Relaxed crystal structures

PdSeO4 (C2/c), relaxed in r2SCAN:
{"group": "C2/c", "cell": {"a": 7.961, "b": 5.883, "c": 7.925, "beta": 96.81}, "sites": [["Pd", "4c", 0.25, 0.25, 0], ["Se", "4e", 0, 0.0712, 0.25], ["O", "8f", 0.0186, 0.2311, 0.0799], ["O", "8f", 0.1766, 0.0809, 0.7827]]}
